Relaxed point defects in Li2CuVO4 (Pmn21)

Each is one defect in a periodic cell, named by the atoms that it adds and removes. Nearby atoms may have rearranged, and its site needn't be the most stable one. Unless it was free, the lattice is the bulk crystal's, which may come from another functional.

O in place of one Cu atom (Cu7Li16O33V8, charge -3), loosely relaxed in r2SCAN:
64
Lattice="6.2823 5.4022 -5.0832 6.2823 -5.4022 -5.0832 -6.2823 5.4022 -5.0832" pbc="T T T"
O 6.186 4.327 -13.606
Li 4.38 3.657 -13.211
Li 7.787 3.583 -12.749
V 3.141 6.471 -12.514
O 3.135 4.802 -12.287
O 9.423 1.078 -11.136
O 3.14 1.023 -10.9
O 3.143 7.066 -10.928
O 7.754 3.648 -10.801
O 1.507 9.218 -10.761
O 6.352 0.79 -10.726
O 1.327 3.564 -10.619
O 4.958 3.572 -10.627
Cu 3.141 4.187 -10.322
Li 1.513 1.739 -10.209
Li 4.768 1.746 -10.215
Li 7.916 1.775 -10.192
V 6.344 4.484 -10.181
Li 1.45 7.344 -10.191
O 6.379 -1.072 -8.523
O -0.084 4.452 -8.45
O 6.364 4.452 -8.454
O 1.719 1.668 -8.261
O 4.56 1.673 -8.267
O 3.141 4.678 -8.326
O 1.712 7.174 -8.302
O -1.71 1.698 -8.237
O 7.99 1.701 -8.233
Li 8.184 -1.744 -8.136
O 3.143 -0.813 -8.078
O -1.718 6.995 -8.139
Li 1.566 3.593 -7.837
Li 4.715 3.595 -7.837
Li 4.781 -1.819 -7.664
V 3.143 6.333 -7.734
Cu 0.016 0.844 -7.643
V 3.142 0.877 -7.625
Cu 6.259 0.851 -7.643
Li -1.562 3.558 -7.608
Li 7.84 3.559 -7.606
V -3.142 6.228 -7.554
Cu 0.053 6.363 -7.637
O 1.09 3.564 -6.039
O 5.201 3.555 -6.043
O 3.145 0.955 -5.914
O 4.813 -1.756 -5.716
O -0.058 0.714 -5.67
O 6.347 0.709 -5.67
O -1.504 3.815 -5.682
O 6.213 -4.617 -5.644
V 0.007 4.499 -5.184
V 6.275 4.496 -5.183
Li 4.648 -3.631 -5.111
V 6.224 -0.923 -5.095
Li -1.447 1.944 -5.108
Cu 3.142 -0.892 -5
Li 1.974 2.253 -4.999
Li 4.314 2.251 -4.994
Cu -3.138 4.582 -4.944
O 3.146 3.467 -4.355
O -1.711 1.773 -3.219
O 1.718 1.593 -3.06
O 3.14 -0.851 -3.016
Cu -0.051 0.961 -2.555

O in place of one Cu atom (Cu7Li16O33V8, charge -2, atomic moments summing to 0.9 μB), loosely relaxed in r2SCAN:
64
Lattice="6.2823 5.4022 -5.0832 6.2823 -5.4022 -5.0832 -6.2823 5.4022 -5.0832" pbc="T T T"
O 6.247 4.4 -13.533
Li 4.555 3.53 -12.946
Li 7.835 3.601 -12.772
V 3.142 6.497 -12.663
O 9.424 1.164 -11.06
O 3.14 1.125 -11.046
O 1.456 3.721 -10.872
O 4.829 3.721 -10.872
O 3.142 6.516 -10.923
O 7.683 3.691 -10.823
O 1.457 9.175 -10.787
O 6.385 0.784 -10.635
Li 1.532 1.842 -10.34
Li 4.748 1.843 -10.341
V 6.246 4.512 -10.255
Cu 3.142 4.519 -10.168
Li 1.536 7.296 -10.234
Li 7.898 1.858 -10.143
O 6.319 -0.999 -8.451
O 0.089 4.385 -8.525
O 6.194 4.382 -8.525
O 1.718 1.723 -8.331
O 4.563 1.724 -8.331
O 1.751 7.179 -8.307
O 3.142 -0.777 -8.235
O -1.705 1.901 -8.189
O 7.988 1.9 -8.189
O 3.141 4.673 -8.155
O 9.424 -0.485 -8.083
O -1.371 6.891 -8.012
Li 8.011 -1.873 -7.865
Li 4.732 -1.8 -7.689
V 3.141 0.898 -7.741
Cu -0.006 0.984 -7.656
Cu 6.288 0.985 -7.657
Li 1.611 3.556 -7.654
Li 4.672 3.557 -7.653
Li -1.563 3.763 -7.685
Li 7.844 3.762 -7.683
V 3.145 6.352 -7.655
Cu 0.261 6.141 -7.503
O 3.141 0.939 -6.029
O 1.28 3.595 -5.764
O 5.005 3.592 -5.764
O 4.884 -1.71 -5.74
O -0.002 0.772 -5.665
O 6.287 0.772 -5.667
O -1.454 3.774 -5.704
O 6.179 -4.622 -5.549
V 6.321 -0.89 -5.173
Li -1.532 1.894 -5.151
Cu -3.139 4.658 -5.153
Li 4.668 -3.544 -5.06
Cu 3.142 -0.927 -5.119
V 0.017 4.492 -5.098
V 6.267 4.49 -5.097
Li 1.712 1.878 -4.96
Li 4.572 1.876 -4.961
O 3.147 2.514 -3.774
O 3.14 -0.649 -3.17
O -1.749 1.781 -3.226
O 1.367 1.49 -2.93
V 3.133 1.051 -2.647
Cu -0.269 0.735 -2.418

O in place of one V atom (Cu8Li16O33V7, charge -1, atomic moments summing to 1.9 μB), loosely relaxed in r2SCAN:
64
Lattice="6.2823 5.4022 -5.0832 6.2823 -5.4022 -5.0832 -6.2823 5.4022 -5.0832" pbc="T T T"
O 6.272 4.397 -13.502
Li 4.677 3.596 -12.707
Li 7.865 3.598 -12.729
O 3.115 0.917 -10.984
O 9.456 1.024 -10.98
O 1.789 3.433 -10.989
O 3.172 6.375 -10.999
O 6.274 0.761 -10.869
O 7.711 3.694 -10.756
O 4.894 3.68 -10.733
O 1.45 9.105 -10.743
Li 1.541 1.808 -10.212
Li 4.685 1.794 -10.24
Li 7.843 1.814 -10.225
Li 1.604 7.183 -10.179
V -0.007 9.858 -10.157
Cu 3.09 4.278 -10.128
V 6.303 4.512 -10.148
O 6.295 -0.871 -8.513
O -0.185 4.336 -8.523
O 6.284 4.435 -8.418
O 4.542 1.728 -8.274
O 7.999 1.72 -8.264
O 9.436 -0.737 -8.222
O -1.724 1.697 -8.199
O 1.712 1.697 -8.237
O 3.204 4.703 -8.199
O -1.784 7.148 -8.199
O 1.747 7.136 -8.199
O 3.182 -0.769 -8.125
Li 1.518 3.619 -7.878
Cu -0.019 6.287 -7.896
Li 7.847 -1.792 -7.69
Li -1.689 3.57 -7.701
Cu 0.004 0.932 -7.615
V 3.15 0.912 -7.645
V 9.409 0.897 -7.637
Li 4.726 3.564 -7.633
Li 7.817 3.558 -7.612
V 3.188 6.357 -7.625
Li 4.819 -1.735 -7.489
Cu 6.356 0.737 -7.4
O 3.113 1.006 -5.92
O 1.392 3.701 -5.796
O 6.263 1.278 -5.703
O -1.421 3.679 -5.729
O 4.816 3.729 -5.683
O 6.274 -4.691 -5.605
O -0.008 0.761 -5.618
O 4.826 -1.774 -5.44
Li 1.552 1.842 -5.165
V -0.009 4.542 -5.182
Cu 3.124 -0.917 -5.06
Li -1.569 1.825 -5.114
Li 4.658 1.842 -5.094
Cu 3.076 4.493 -5.122
Li 4.775 -3.621 -5.034
Cu -3.111 4.449 -5.03
O 6.06 -1.145 -4.91
O 1.675 1.732 -3.218
O 3.058 -0.737 -3.065
O -1.695 1.82 -3.125
V 3.072 0.919 -2.546
Cu 0.001 0.956 -2.494

O in place of one V atom (Cu8Li16O33V7, charge -3, atomic moments summing to 1.9 μB), loosely relaxed in r2SCAN:
64
Lattice="6.2823 5.4022 -5.0832 6.2823 -5.4022 -5.0832 -6.2823 5.4022 -5.0832" pbc="T T T"
O 6.331 4.406 -13.471
V 3.244 6.423 -12.726
Li 4.721 3.637 -12.634
Li 7.947 3.651 -12.644
O 1.64 3.745 -11.298
O 9.469 0.91 -10.965
O 3.085 1.129 -10.959
O 3.188 6.465 -11.004
O 1.455 9.12 -10.778
O 4.9 3.697 -10.712
O 7.693 3.711 -10.706
O 6.286 0.885 -10.489
Li 1.439 2.121 -10.3
Li 7.884 1.816 -10.167
Li 1.621 7.265 -10.199
Li 4.719 1.861 -10.134
V 6.272 4.505 -10.128
V 0.046 9.893 -10.12
Cu 2.456 4.511 -9.891
Cu 0.106 5.395 -8.903
O 6.353 -0.959 -8.594
O 6.297 4.468 -8.39
O 3.084 -0.584 -8.252
O 8.18 1.858 -8.257
O -1.874 7.283 -8.258
O 9.609 -0.604 -8.232
O -1.611 1.878 -8.201
O 1.665 1.873 -8.23
O 4.443 1.879 -8.216
O 3.136 4.717 -8.16
O 1.892 7.289 -8.224
Li 8.013 -1.796 -8.092
Li 4.711 -1.801 -8.033
V 3.088 1.035 -7.655
Li 4.725 3.655 -7.664
Cu 0.042 0.941 -7.597
Li 7.863 3.618 -7.642
V 3.201 6.395 -7.613
Li 1.621 3.645 -7.417
Li -1.564 3.661 -7.43
O 0.034 4.534 -7.322
Cu 6.526 -0.361 -6.757
O 5.406 -2.021 -6.157
O 3.954 -2.038 -6.127
O 3.118 1.011 -5.899
O 4.95 3.666 -5.708
O 0.004 0.757 -5.614
O 6.308 -4.654 -5.542
O 1.566 3.621 -5.484
O -1.509 3.656 -5.472
O 6.332 0.875 -5.412
V 0.031 4.586 -5.347
Li 4.75 -3.5 -5.075
Li -1.542 1.803 -5.121
Li 1.549 1.791 -5.104
Li 4.736 1.801 -5.134
Cu 3.27 4.433 -5.105
Cu -3.16 4.631 -5.146
Cu 3.196 -0.795 -4.942
O -1.641 1.669 -3.226
O 1.666 1.665 -3.197
O 3.182 -0.693 -3.015
V 3.115 1.003 -2.52
Cu -0.01 1.011 -2.398

O in place of one V atom (Cu8Li16O33V7, charge -5), loosely relaxed in r2SCAN:
64
Lattice="6.2823 5.4022 -5.0832 6.2823 -5.4022 -5.0832 -6.2823 5.4022 -5.0832" pbc="T T T"
O 6.226 4.369 -13.422
V 3.193 6.511 -12.73
Li 7.859 3.618 -12.61
Li 4.256 3.676 -12.405
O 2.464 3.081 -11.515
O 9.468 0.972 -11.025
O 3.177 6.407 -10.999
O 3.133 0.813 -10.797
O 7.784 3.734 -10.676
O 1.389 9.032 -10.71
O 6.343 0.923 -10.633
O 4.995 3.667 -10.627
Li 4.718 1.771 -10.161
Li 1.504 1.949 -10.247
Li 7.903 1.862 -10.163
Li 1.561 7.162 -10.208
Cu 2.838 4.187 -10.065
V 6.37 4.507 -10.089
V -0.029 9.805 -10.07
Cu -0.085 5.31 -9.103
O 6.264 -0.821 -8.715
O 6.304 4.472 -8.352
O 9.452 -0.47 -8.307
O 3.105 4.696 -8.254
O 1.896 7.289 -8.269
O 3.048 -0.67 -8.16
O 1.628 1.811 -8.228
O 4.42 1.845 -8.248
O -1.632 1.916 -8.197
O 8.17 2.029 -8.239
O -1.948 7.397 -8.166
Li 4.794 -1.784 -7.839
Li 7.621 -1.816 -7.796
Li 4.727 3.616 -7.674
V 3.185 6.37 -7.671
Cu -0.034 0.9 -7.595
V 3.071 0.987 -7.65
Li 1.563 3.635 -7.557
Li 7.919 3.801 -7.585
Li -1.683 3.789 -7.479
O -0.016 4.539 -7.463
V -3.322 6.722 -7.413
Cu 6.254 0.234 -7.176
O 5.951 -2.08 -6.029
O 4.426 -1.887 -6.005
O 3.091 1.068 -5.93
O 4.852 3.655 -5.711
O 0.007 0.746 -5.614
O -1.485 3.596 -5.573
O 1.524 3.643 -5.627
O 6.285 -4.757 -5.511
O 6.226 0.985 -5.498
V 0.015 4.609 -5.503
Li 4.876 -3.436 -5.095
Li -1.533 1.784 -5.118
Li 1.539 1.826 -5.14
Cu 3.185 4.472 -5.117
Li 4.642 1.827 -5.025
Cu -3.169 4.334 -5.037
Cu 3.669 -0.815 -4.683
O 1.521 1.739 -3.303
O -1.65 1.686 -3.214
O 3.086 -0.427 -2.945
Cu 0.014 1.04 -2.326

O in place of one V atom (Cu8Li16O33V7, charge -2, atomic moments summing to 1 μB), loosely relaxed in r2SCAN:
64
Lattice="6.2823 5.4022 -5.0832 6.2823 -5.4022 -5.0832 -6.2823 5.4022 -5.0832" pbc="T T T"
O 6.327 4.422 -13.486
Li 7.929 3.648 -12.658
V 3.238 6.398 -12.707
Li 4.731 3.621 -12.648
O 1.565 3.799 -11.283
O 9.461 0.887 -10.972
O 3.099 1.133 -10.972
O 3.191 6.438 -10.975
O 1.468 9.155 -10.781
O 4.842 3.71 -10.704
O 7.646 3.69 -10.718
O 6.293 0.868 -10.493
Li 1.437 2.115 -10.312
Li 7.883 1.807 -10.156
Li 1.666 7.323 -10.2
Li 4.728 1.857 -10.134
V 6.232 4.507 -10.136
V 0.048 9.915 -10.135
Cu 2.431 4.569 -9.914
Cu 0.187 5.396 -8.908
O 6.343 -0.974 -8.581
O 6.293 4.478 -8.402
O 3.093 -0.599 -8.251
O -1.821 7.245 -8.272
O 9.6 -0.625 -8.227
O 8.177 1.839 -8.239
O -1.621 1.85 -8.185
O 1.687 1.869 -8.241
O 4.473 1.855 -8.208
O 3.132 4.713 -8.184
O 1.886 7.281 -8.229
Li 8.008 -1.806 -8.087
Li 4.702 -1.791 -7.956
V 3.106 1.022 -7.659
Li 4.728 3.647 -7.674
Cu 0.054 0.949 -7.606
Li 7.859 3.614 -7.643
V -3.132 6.393 -7.611
V 3.194 6.392 -7.609
Li -1.556 3.642 -7.453
Li 1.646 3.621 -7.398
O 0.054 4.51 -7.357
Cu 6.555 -0.268 -6.834
O 3.872 -2.071 -6.078
O 5.3 -1.908 -6.036
O 3.134 0.993 -5.901
O 4.956 3.672 -5.715
O 6.297 -4.633 -5.563
O 0.001 0.755 -5.619
O 1.565 3.619 -5.472
O -1.493 3.66 -5.496
O 6.4 0.882 -5.411
V 0.034 4.577 -5.333
Li 4.755 1.8 -5.156
Li 4.745 -3.507 -5.058
Li -1.54 1.805 -5.102
Li 1.557 1.781 -5.105
Cu 3.272 4.436 -5.105
Cu -3.129 4.636 -5.141
Cu 3.072 -0.817 -4.96
O -1.642 1.685 -3.186
O 1.701 1.666 -3.191
O 3.194 -0.706 -3.031
Cu 0.015 1.011 -2.434

O in place of one V atom (Cu8Li16O33V7, charge -4, atomic moments summing to 0.9 μB), loosely relaxed in r2SCAN:
64
Lattice="6.2823 5.4022 -5.0832 6.2823 -5.4022 -5.0832 -6.2823 5.4022 -5.0832" pbc="T T T"
O 6.221 4.422 -13.44
V 3.177 6.5 -12.722
Li 7.844 3.618 -12.621
Li 4.289 3.672 -12.416
O 2.429 3.079 -11.54
O 9.453 1.004 -11.022
O 3.164 6.38 -10.995
O 3.171 0.827 -10.786
O 7.787 3.727 -10.668
O 1.371 9.088 -10.704
O 6.349 0.89 -10.581
O 4.991 3.647 -10.62
Li 1.621 1.898 -10.225
Li 1.569 7.202 -10.219
Li 4.739 1.761 -10.127
Li 7.886 1.86 -10.138
Cu 2.855 4.175 -10.087
V 6.364 4.501 -10.092
V -0.035 9.894 -10.083
Cu -0.078 5.397 -9.012
O 6.296 -0.89 -8.68
O 6.302 4.476 -8.356
O 9.451 -0.481 -8.312
O 3.097 4.684 -8.26
O 1.883 7.28 -8.28
O 3.064 -0.682 -8.162
O 1.671 1.809 -8.207
O 4.495 1.784 -8.18
O -1.673 1.939 -8.205
O 8.099 1.968 -8.183
O -1.923 7.38 -8.165
Li 7.838 -1.806 -8.018
Li 4.749 -1.836 -7.947
Li 4.729 3.611 -7.681
V 3.166 6.357 -7.674
Cu -0.042 0.961 -7.617
V 3.1 0.965 -7.628
Li 7.902 3.784 -7.585
Li 1.573 3.632 -7.549
Li -1.693 3.793 -7.462
O -0.015 4.543 -7.425
V -3.298 6.705 -7.415
Cu 6.231 0.022 -7.035
O 5.84 -1.774 -6.165
O 4.369 -1.871 -6
O 3.117 1.012 -5.9
O 4.862 3.706 -5.712
O 0 0.732 -5.636
O 1.535 3.624 -5.604
O 6.274 -4.644 -5.517
O 6.229 0.972 -5.474
O -1.479 3.586 -5.54
V 0.025 4.586 -5.479
Li 1.54 1.788 -5.163
Li 4.766 -3.464 -5.093
Li -1.537 1.756 -5.119
Cu -3.17 4.337 -5.059
Cu 3.18 4.516 -5.148
Li 4.648 1.876 -5.03
Cu 3.541 -0.763 -4.723
O 1.556 1.701 -3.326
O -1.657 1.659 -3.204
O 3.089 -0.453 -2.916
Cu 0.036 1.031 -2.361

Li in place of one O atom (Cu8Li17O31V8, charge +1), loosely relaxed in r2SCAN:
64
Lattice="6.2823 5.4022 -5.0832 6.2823 -5.4022 -5.0832 -6.2823 5.4022 -5.0832" pbc="T T T"
O 6.341 4.403 -13.516
Li 4.753 3.59 -12.774
Li 7.879 3.536 -12.742
O 9.5 0.955 -11.025
O 3.084 6.299 -11.043
O 6.331 0.788 -10.762
O 1.478 3.596 -10.751
O 4.928 3.7 -10.802
O 7.753 3.777 -10.795
O 1.491 9.068 -10.774
Li 7.918 1.862 -10.264
Li 4.747 1.817 -10.237
V 0.065 4.449 -10.178
Cu 3.192 4.411 -10.176
V 6.327 4.535 -10.189
Li 1.602 7.187 -10.212
V 0.073 9.867 -10.158
Li 1.656 1.771 -10.133
O 6.321 -1.173 -8.539
O 6.321 4.338 -8.465
O 0.067 4.417 -8.447
O 8.022 1.697 -8.308
O -1.675 7.143 -8.316
O 3.196 -0.943 -8.224
O 9.462 -0.781 -8.239
O 4.642 1.624 -8.177
O -1.71 1.725 -8.189
O 3.226 4.626 -8.189
O 1.803 7.08 -8.241
O 1.788 1.646 -8.018
Li -1.565 3.634 -7.775
V 3.231 0.722 -7.732
Cu 6.375 0.76 -7.677
V 9.42 0.869 -7.69
Li 4.754 3.498 -7.651
Li 1.642 3.579 -7.7
Li 7.941 3.568 -7.732
V 3.237 6.286 -7.666
Cu 0.035 6.352 -7.682
Li 4.737 -1.86 -7.582
Li 7.965 -1.818 -7.617
Cu -0.01 0.933 -7.589
O -3.113 6.388 -6.05
O -1.391 3.703 -5.767
O 4.898 -1.726 -5.657
O 6.376 0.689 -5.676
O 4.934 3.645 -5.675
O 1.439 3.661 -5.748
O 6.344 -4.628 -5.498
Cu 3.229 -0.457 -5.454
O 0.002 0.855 -5.528
Li 1.767 1.766 -5.449
Li -1.728 1.827 -5.345
Li 4.875 1.776 -5.174
V 0.029 4.524 -5.188
Li 4.743 -3.584 -5.074
Cu 3.176 4.4 -5.148
Cu -3.095 4.645 -5.094
Li 0.057 2.199 -3.955
O 3.171 -0.688 -3.334
O 1.728 1.748 -3.285
O -1.59 1.684 -3.185
V 3.161 0.925 -2.704
Cu -0.013 0.513 -2.282

Li in place of one O atom (Cu8Li17O31V8, charge +3), loosely relaxed in r2SCAN:
64
Lattice="6.2823 5.4022 -5.0832 6.2823 -5.4022 -5.0832 -6.2823 5.4022 -5.0832" pbc="T T T"
O 6.327 4.362 -13.484
Li 4.718 3.649 -12.719
Li 7.937 3.586 -12.732
O 9.516 0.961 -11.066
O 3.105 6.354 -11.043
O 6.385 0.746 -10.775
O 7.8 3.719 -10.77
O 4.968 3.795 -10.801
O 1.398 9.012 -10.761
O 1.439 3.777 -10.741
O 3.181 1.036 -10.625
Li 1.387 1.936 -10.505
Li 7.942 1.789 -10.272
Li 5.018 1.962 -10.332
Cu 3.216 4.456 -10.206
V 6.394 4.563 -10.179
Li 1.555 7.132 -10.227
V -0.007 9.826 -10.123
V 3.187 0.838 -8.764
O 6.393 -1.117 -8.542
O 6.32 4.364 -8.463
O 0.007 4.503 -8.465
O 3.208 -0.801 -8.305
O 4.63 1.628 -8.307
O 8.013 1.718 -8.306
O 1.824 7.125 -8.271
O 9.475 -0.735 -8.234
O -1.709 1.77 -8.219
O 3.244 4.66 -8.227
O 1.803 1.664 -8.112
O -1.747 7.111 -8.029
Li 1.633 3.691 -7.823
Li 4.753 -1.791 -7.654
Cu -0.03 0.92 -7.747
Cu 6.339 0.866 -7.685
V 9.427 0.915 -7.687
Li -1.494 3.605 -7.67
V 3.265 6.318 -7.709
Cu 0.087 6.414 -7.686
Li 7.98 -1.708 -7.579
Li 4.72 3.5 -7.626
Li 7.835 3.529 -7.632
V -3.136 6.294 -7.406
Li 1.724 1.786 -6.164
O 1.495 3.606 -5.796
O 4.862 -1.743 -5.686
O 6.201 0.777 -5.692
O -1.305 3.632 -5.734
O 0.172 0.862 -5.575
O 4.86 3.589 -5.626
O 6.262 -4.687 -5.487
Li -1.609 1.729 -5.31
Cu -3.091 3.992 -5.19
V 0.114 4.49 -5.185
Li 4.721 -3.611 -5.09
V 6.259 -0.861 -5.108
Cu 3.145 4.471 -5.124
Cu 3.199 -1.227 -4.884
Li 4.896 1.862 -4.872
Li 0.318 2.104 -4.007
O -1.554 1.72 -3.246
O 3.139 -0.692 -2.996
O 1.7 1.706 -2.759
Cu -0.189 0.549 -2.287

Li in place of one O atom (Cu8Li17O31V8, charge -1), loosely relaxed in r2SCAN:
64
Lattice="6.2823 5.4022 -5.0832 6.2823 -5.4022 -5.0832 -6.2823 5.4022 -5.0832" pbc="T T T"
O 6.301 4.123 -13.551
Li 4.67 3.528 -12.776
Li 7.909 3.527 -12.744
V 3.191 6.335 -12.714
O 3.16 6.438 -10.98
O 3.134 1.043 -10.889
O 9.431 0.98 -10.92
O 4.893 3.74 -10.82
O 7.721 3.72 -10.797
O 1.473 9.098 -10.792
O 1.436 3.69 -10.709
O 6.233 0.91 -10.65
Li 1.528 1.803 -10.169
Li 4.687 1.921 -10.157
Li 7.863 1.872 -10.176
V -0.014 4.503 -10.151
Cu 3.181 4.524 -10.247
V 6.309 4.577 -10.229
Li 1.576 7.237 -10.176
O 6.299 4.438 -8.493
O -0.008 4.293 -8.391
O 6.279 -1.004 -8.325
O 3.131 -0.708 -8.194
O 9.434 -0.705 -8.231
O -1.619 1.773 -8.155
O 4.52 1.774 -8.194
O 8.043 1.755 -8.213
O 3.276 4.677 -8.242
O -1.701 7.049 -8.17
O 1.746 7.078 -8.204
O 1.61 1.78 -8.115
Li 1.767 3.685 -8.004
Cu -0.034 0.519 -7.854
Li -1.723 3.688 -7.708
Li 4.687 -1.787 -7.612
Li 7.887 -1.783 -7.641
V 3.1 0.942 -7.606
Cu 6.274 0.946 -7.644
Li 4.753 3.615 -7.635
Li 7.829 3.597 -7.649
V 3.18 6.3 -7.582
Cu 0.078 6.138 -7.525
V -3.143 6.305 -7.547
Li 0.008 2.57 -6.845
O 3.143 0.997 -5.872
O -1.229 3.602 -5.765
O 4.856 -1.74 -5.663
O 0.04 0.859 -5.741
O 4.846 3.683 -5.706
O 6.289 -4.663 -5.584
O 6.284 0.764 -5.614
Cu 2.453 4.514 -5.198
Li 4.739 -3.616 -5.086
Cu 3.154 -0.911 -5.071
Li 4.714 1.839 -5.075
V 6.283 4.437 -5.117
Cu -2.948 4.479 -5.14
Li -1.591 1.848 -5.013
Li 1.647 1.794 -4.963
V 0.02 4.669 -4.956
O 3.066 -0.739 -3.085
O -1.699 1.772 -3.081
O 1.732 1.752 -3.06
Cu 0.004 0.901 -2.509

Li in place of one O atom (Cu8Li17O31V8, charge +2, atomic moments summing to 0.9 μB), loosely relaxed in r2SCAN:
64
Lattice="6.2823 5.4022 -5.0832 6.2823 -5.4022 -5.0832 -6.2823 5.4022 -5.0832" pbc="T T T"
O 6.324 4.364 -13.487
Li 7.956 3.608 -12.755
Li 4.726 3.644 -12.716
O 9.514 0.962 -11.056
O 3.103 6.354 -11.033
O 6.407 0.741 -10.77
O 7.807 3.727 -10.785
O 4.973 3.804 -10.803
O 1.384 8.999 -10.762
O 1.436 3.779 -10.739
O 3.186 1.074 -10.606
Li 1.39 1.918 -10.551
Li 7.945 1.803 -10.27
Li 5.016 1.956 -10.347
Cu 3.215 4.443 -10.2
V 6.403 4.563 -10.178
Li 1.549 7.129 -10.219
V -0.017 9.82 -10.128
V 3.207 0.881 -8.772
O 6.397 -1.13 -8.542
O 6.32 4.346 -8.466
O -0.002 4.484 -8.467
O 3.206 -0.794 -8.341
O 4.673 1.672 -8.337
O 8.013 1.716 -8.305
O 1.838 7.123 -8.267
O 9.471 -0.738 -8.223
O -1.721 1.773 -8.217
O 3.238 4.651 -8.22
O 1.789 1.689 -8.094
O -1.712 7.147 -8.021
Cu -0.033 0.933 -7.774
Li 1.626 3.665 -7.822
Li 4.728 -1.774 -7.68
Cu 6.348 0.849 -7.672
V 9.422 0.914 -7.679
Li -1.532 3.622 -7.666
V 3.271 6.31 -7.701
Cu 0.099 6.41 -7.684
Li 7.975 -1.738 -7.577
Li 4.732 3.494 -7.629
Li 7.858 3.538 -7.635
V -3.125 6.311 -7.405
Li 1.717 1.774 -6.171
O 1.497 3.592 -5.791
O 4.858 -1.751 -5.713
O 6.197 0.772 -5.682
O -1.301 3.625 -5.731
O 0.164 0.863 -5.562
O 4.849 3.576 -5.626
O 6.24 -4.693 -5.477
Li -1.607 1.727 -5.299
Cu -3.098 3.961 -5.22
V 0.115 4.487 -5.186
Li 4.715 -3.604 -5.089
V 6.248 -0.873 -5.109
Cu 3.137 4.473 -5.112
Cu 3.212 -1.194 -4.874
Li 4.89 1.854 -4.844
Li 0.324 2.124 -3.995
O -1.558 1.71 -3.24
O 3.123 -0.722 -2.997
O 1.628 1.702 -2.714
Cu -0.129 0.546 -2.294

Li in place of one V atom (Cu8Li17O32V7, charge -4), loosely relaxed in r2SCAN:
64
Lattice="6.2823 5.4022 -5.0832 6.2823 -5.4022 -5.0832 -6.2823 5.4022 -5.0832" pbc="T T T"
O 6.28 4.393 -13.468
V 3.164 6.368 -12.69
Li 4.662 3.614 -12.612
Li 7.898 3.614 -12.613
O 1.6 3.481 -11.133
O 3.118 0.961 -10.963
O 9.444 0.963 -10.963
O 3.17 6.439 -10.98
O 1.405 9.088 -10.78
O 4.886 3.668 -10.706
O 7.669 3.664 -10.71
O 6.28 0.896 -10.553
Li 4.693 1.824 -10.17
Li 7.866 1.823 -10.171
Li 1.554 1.91 -10.223
Li 1.569 7.203 -10.197
V 6.28 4.467 -10.139
V -0.001 9.872 -10.119
Cu 2.476 4.37 -9.837
Cu -0.005 5.491 -8.929
O 6.282 -0.882 -8.642
O 6.281 4.42 -8.395
O 3.055 -0.668 -8.174
O 9.508 -0.666 -8.177
O -1.701 1.81 -8.202
O 1.698 1.809 -8.204
O 4.538 1.776 -8.192
O 8.024 1.776 -8.192
O -1.888 7.27 -8.245
O 1.886 7.271 -8.247
O 3.141 4.699 -8.125
Li 4.725 -1.756 -7.865
Li 7.84 -1.756 -7.868
Li 4.708 3.616 -7.665
Li 7.855 3.616 -7.665
Cu -0.001 0.96 -7.618
V 3.116 0.966 -7.606
V 3.197 6.387 -7.615
Cu 6.282 0.751 -7.498
Li -1.58 3.623 -7.468
Li 1.575 3.626 -7.471
O -0.003 4.541 -7.376
O 4.689 -1.922 -6.048
Li 6.285 -1.115 -5.877
O 3.11 1.038 -5.896
O 4.875 3.687 -5.698
O -0.001 0.725 -5.623
O 6.282 -4.671 -5.537
O 6.281 0.903 -5.524
O -1.521 3.611 -5.536
O 1.517 3.611 -5.538
V -0.002 4.581 -5.406
Li 4.727 -3.494 -5.139
Li -1.543 1.78 -5.103
Li 1.54 1.779 -5.104
Li 4.709 1.799 -5.116
Cu 3.184 4.452 -5.052
Cu -3.188 4.454 -5.049
Cu 3.816 -1.032 -4.749
O -1.64 1.671 -3.205
O 1.639 1.671 -3.206
O 3.14 -0.703 -3.042
V 3.084 0.984 -2.531
Cu 0 0.971 -2.399

Li in place of one V atom (Cu8Li17O32V7, charge -3, atomic moments summing to 1 μB), loosely relaxed in r2SCAN:
64
Lattice="6.2823 5.4022 -5.0832 6.2823 -5.4022 -5.0832 -6.2823 5.4022 -5.0832" pbc="T T T"
O 6.28 4.411 -13.478
V 3.166 6.353 -12.682
Li 4.684 3.604 -12.617
Li 7.876 3.603 -12.617
O 1.602 3.504 -11.123
O 3.128 0.975 -10.967
O 9.434 0.977 -10.967
O 3.164 6.407 -10.967
O 1.403 9.09 -10.783
O 4.881 3.678 -10.692
O 7.678 3.676 -10.694
O 6.281 0.883 -10.539
Li 4.701 1.83 -10.165
Li 7.86 1.83 -10.165
Li 1.548 1.91 -10.229
Li 1.569 7.219 -10.216
V 6.281 4.477 -10.133
V 0 9.89 -10.129
Cu 2.455 4.419 -9.847
Cu -0.003 5.436 -8.964
O 6.281 -0.891 -8.604
O 6.281 4.439 -8.39
O 3.049 -0.675 -8.177
O 9.513 -0.674 -8.179
O -1.711 1.807 -8.197
O 1.707 1.806 -8.198
O 4.548 1.763 -8.17
O 8.013 1.763 -8.169
O -1.831 7.231 -8.247
O 1.826 7.229 -8.247
O 3.127 4.681 -8.115
Li 4.692 -1.768 -7.878
Li 7.871 -1.769 -7.881
Li 4.709 3.622 -7.665
Li 7.853 3.623 -7.665
Cu -0.002 0.961 -7.612
V 3.112 0.951 -7.599
V 3.158 6.373 -7.613
Cu 6.281 0.841 -7.545
Li -1.581 3.606 -7.437
Li 1.577 3.606 -7.439
O -0.002 4.518 -7.39
O 4.685 -1.896 -6.037
Li 6.285 -1.101 -6.01
O 3.116 1.006 -5.884
O 4.879 3.688 -5.7
O 6.282 -4.661 -5.566
O -0.001 0.735 -5.617
O 6.281 0.86 -5.546
O -1.518 3.62 -5.508
O 1.516 3.62 -5.51
V -0.001 4.575 -5.365
Li 4.733 -3.493 -5.146
Li -1.551 1.773 -5.091
Li 1.548 1.773 -5.092
Li 4.711 1.819 -5.134
Cu -3.198 4.469 -5.059
Cu 3.196 4.47 -5.061
Cu 3.835 -0.982 -4.759
O -1.682 1.675 -3.183
O 1.678 1.674 -3.183
O 3.154 -0.721 -3.032
V 3.121 0.971 -2.53
Cu -0.002 0.991 -2.446
